Relaxed structures from a DFT study of these cases:
- solid Sc(C5Me5)(C4H14NSi2)2 (C4H14NSi2 has SMILES C[SiH](C)[N-][SiH](C)C); molecular crystal, 2 formula units per primitive cell, an ordered model of a disordered crystal
- gaseous Sc(C5Me5)(C4H14NSi2)2 (C4H14NSi2 has SMILES C[SiH](C)[N-][SiH](C)C); 2 formula units per primitive cell, an ordered model of a disordered crystal

They can include metastable forms, forms that only their symmetry keeps from distorting, and reference structures, such as a clean host or a free molecule. Many lattices were held, and may come from another functional.

The crystal (ScSi4C18H43N2), relaxed in rev-vdW-DF2 with the lattice free:
{"group": "P-1", "cell": {"a": 9.431, "b": 11.183, "c": 14.032, "alpha": 94.97, "beta": 108.3, "gamma": 108.38}, "sites": [["C", "2i", 0.0337, 0.3013, 0.8789], ["C", "2i", 0.0399, 0.7091, 0.4487], ["C", "2i", 0.04, 0.8706, 0.8311], ["C", "2i", 0.1685, 0.0259, 0.3276], ["C", "2i", 0.1824, 0.6123, 0.7399], ["C", "2i", 0.2234, 0.3758, 0.4616], ["C", "2i", 0.251, 0.1811, 0.0174], ["C", "2i", 0.2536, 0.5171, 0.1906], ["C", "2i", 0.3066, 0.679, 0.0223], ["C", "2i", 0.3472, 0.6588, 0.212], ["C", "2i", 0.3728, 0.7315, 0.1358], ["C", "2i", 0.4201, 0.7455, 0.3089], ["C", "2i", 0.4225, 0.7134, 0.4107], ["C", "2i", 0.4275, 0.0069, 0.6253], ["C", "2i", 0.4576, 0.8639, 0.1857], ["C", "2i", 0.4889, 0.6829, 0.6944], ["C", "2i", 0.4892, 0.8726, 0.2927], ["C", "2i", 0.4999, 0.0263, 0.8667], ["H", "2i", 0.0033, 0.3365, 0.807], ["H", "2i", 0.0143, 0.1018, 0.1156], ["H", "2i", 0.0315, 0.2313, 0.2066], ["H", "2i", 0.0627, 0.6187, 0.4561], ["H", "2i", 0.0669, 0.3807, 0.9436], ["H", "2i", 0.0708, 0.7427, 0.3838], ["H", "2i", 0.0762, 0.775, 0.1232], ["H", "2i", 0.0883, 0.9219, 0.6526], ["H", "2i", 0.1005, 0.5488, 0.7712], ["H", "2i", 0.1136, 0.6079, 0.659], ["H", "2i", 0.1196, 0.7812, 0.5196], ["H", "2i", 0.1243, 0.4956, 0.1501], ["H", "2i", 0.1411, 0.3068, 0.3895], ["H", "2i", 0.1612, 0.0865, 0.0111], ["H", "2i", 0.1617, 0.8769, 0.877], ["H", "2i", 0.1757, 0.9696, 0.3886], ["H", "2i", 0.1795, 0.6694, 0.9883], ["H", "2i", 0.2011, 0.1906, 0.5827], ["H", "2i", 0.2067, 0.4686, 0.4555], ["H", "2i", 0.2072, 0.9836, 0.2707], ["H", "2i", 0.2201, 0.7119, 0.7817], ["H", "2i", 0.2547, 0.1252, 0.3615], ["H", "2i", 0.2559, 0.2491, 0.081], ["H", "2i", 0.2666, 0.48, 0.2618], ["H", "2i", 0.2915, 0.4608, 0.1415], ["H", "2i", 0.3119, 0.5832, 0.0034], ["H", "2i", 0.3214, 0.7254, 0.4289], ["H", "2i", 0.3475, 0.39, 0.4689], ["H", "2i", 0.348, 0.0215, 0.5545], ["H", "2i", 0.3499, 0.3475, 0.8977], ["H", "2i", 0.3539, 0.9277, 0.6505], ["H", "2i", 0.3686, 0.171, 0.0376], ["H", "2i", 0.3722, 0.7425, 0.9823], ["H", "2i", 0.3956, 0.0015, 0.0987], ["H", "2i", 0.4035, 0.9404, 0.8128], ["H", "2i", 0.4042, 0.3386, 0.3039], ["H", "2i", 0.4143, 0.6133, 0.4125], ["H", "2i", 0.4201, 0.6799, 0.6139], ["H", "2i", 0.4568, 0.5817, 0.8617], ["H", "2i", 0.4591, 0.0506, 0.9287], ["H", "2i", 0.4671, 0.2232, 0.5264], ["H", "2i", 0.4701, 0.2175, 0.2627], ["H", "2i", 0.4854, 0.0262, 0.3955], ["N", "2i", 0.176, 0.1328, 0.7875], ["N", "2i", 0.3076, 0.4077, 0.6929], ["Sc", "2i", 0.3608, 0.2552, 0.7515], ["Si", "2i", 0.0418, 0.9782, 0.7345], ["Si", "2i", 0.1767, 0.3211, 0.5747], ["Si", "2i", 0.1979, 0.236, 0.8926], ["Si", "2i", 0.3611, 0.5654, 0.7499]]}

A free molecule (18 C, 43 H, 2 N, 1 Sc and 4 Si atoms), relaxed in rev-vdW-DF2:
68
pbc="F F F"
H 2.137 0.002 3.247
H 2.088 -1.752 2.97
H 1.453 -1.077 4.481
H 0.951 -3.34 1.938
H -0.494 -3.864 2.825
H -0.548 -3.696 1.058
H -0.646 2.572 2.811
H 0.8 1.834 3.526
H -0.737 1.811 4.411
H -3.64 -1.442 0.565
H -2.637 -2.906 0.57
H -3.633 -2.508 1.985
H -2.772 2.044 1.893
H -3.765 0.706 1.277
H -3.646 0.992 3.022
H 3.631 2.923 -1.54
H 2.894 4.468 -1.058
H 1.973 3.317 -2.056
H 2.971 2.404 2.663
H 3.498 3.912 1.876
H 4.257 2.362 1.436
H -0.422 -3.114 -4.332
H -0.502 -1.344 -4.511
H 0.821 -2.085 -3.579
H -3.777 -2.308 -1.881
H -3.206 -3.367 -3.197
H -3.437 -1.629 -3.491
H 4.867 -0.11 0.316
H 4.441 -1.832 0.197
H 3.884 -0.866 1.593
H 2.037 -0.116 -2.883
H 3.307 -1.346 -2.624
H 3.705 0.384 -2.5
H 0.305 1.853 -2.993
H -1.038 3.03 -3.059
H -1.088 1.563 -4.066
H -3.866 0.912 -2.835
H -3.775 2.325 -1.757
H -4.053 0.697 -1.079
H 0.772 3.336 0.746
H -0.873 -3.166 -1.338
H 1.485 -1.502 -0.213
H -1.222 1.668 -0.372
N 1.611 0.942 0.121
N -1.098 -0.567 -1.411
C 1.529 -0.904 3.392
C -0.145 -3.246 1.978
C -0.287 1.718 3.406
C -2.995 -2.073 1.194
C -3.072 1.001 2.078
C 2.687 3.398 -1.223
C 3.301 2.84 1.707
C -0.252 -2.158 -3.81
C -3.098 -2.367 -2.746
C 4.066 -0.844 0.51
C 2.927 -0.368 -2.287
C -0.787 1.958 -3.081
C -3.509 1.26 -1.851
C 0.17 -0.771 2.773
C -0.579 -1.818 2.14
C -0.637 0.4 2.782
C -1.86 -1.294 1.787
C -1.89 0.081 2.165
Si 2.019 2.595 0.346
Si -1.306 -2.049 -2.252
Si 2.525 -0.373 -0.454
Si -1.653 1.012 -1.712
Sc -0.166 -0.122 0.405

A free molecule (18 C, 43 H, 2 N, 1 Sc and 4 Si atoms), relaxed in rev-vdW-DF2:
68
pbc="F F F"
H 0.897 -2.524 -2.876
H 1.073 -3.532 -1.426
H 2.449 -3.311 -2.527
H 1.694 -3.531 0.718
H 3.414 -3.236 1.026
H 2.188 -2.48 2.061
H 1.93 1.194 -3.362
H 1.176 -0.377 -3.694
H 2.932 -0.185 -3.858
H 4.518 0.063 1.748
H 3.212 1.25 1.931
H 3.021 -0.398 2.574
H 2.893 2.421 -1.811
H 2.905 2.573 -0.038
H 4.35 1.999 -0.896
H -4.433 -1.273 -1.108
H -4.318 -1.287 -2.885
H -3.767 0.136 -1.967
H -1.302 -4.105 -1.943
H -2.734 -3.857 -2.973
H -2.919 -3.993 -1.209
H 0.491 1.902 4.572
H -0.754 0.914 3.764
H 0.972 0.564 3.502
H -2.059 3.481 2.601
H -1.06 4.69 1.754
H -0.836 4.419 3.495
H -0.601 -4.005 1.152
H -2.358 -3.946 1.428
H -1.241 -3.598 2.768
H -3.813 -1.165 1.777
H -2.804 0.295 1.951
H -2.787 -0.965 3.219
H -3.094 1.707 -0.287
H -3.017 2.791 -1.705
H -2.906 3.466 -0.061
H -0.379 4.192 -2.436
H 1.112 3.911 -1.493
H -0.225 4.854 -0.794
H -1.294 -1.23 -3.028
H 1.586 3.263 2.184
H -0.121 -1.027 1.756
H -0.413 1.279 -1.699
N -1.251 -1.259 -0.421
N -0.042 1.778 0.697
C 1.587 -2.797 -2.064
C 2.417 -2.76 1.022
C 2.059 0.108 -3.248
C 3.42 0.188 1.731
C 3.247 1.952 -0.881
C -3.808 -0.963 -1.963
C -2.273 -3.591 -2.007
C 0.239 1.375 3.637
C -1.047 3.915 2.538
C -1.399 -3.468 1.685
C -2.838 -0.79 2.132
C -2.617 2.611 -0.694
C 0.018 3.985 -1.429
C 2.033 -1.599 -1.282
C 2.393 -1.578 0.097
C 2.249 -0.287 -1.812
C 2.851 -0.259 0.417
C 2.776 0.533 -0.763
Si -2.088 -1.722 -1.846
Si 0.24 2.58 2.193
Si -1.44 -1.65 1.222
Si -0.75 2.429 -0.712
Sc 0.448 -0.069 -0.155
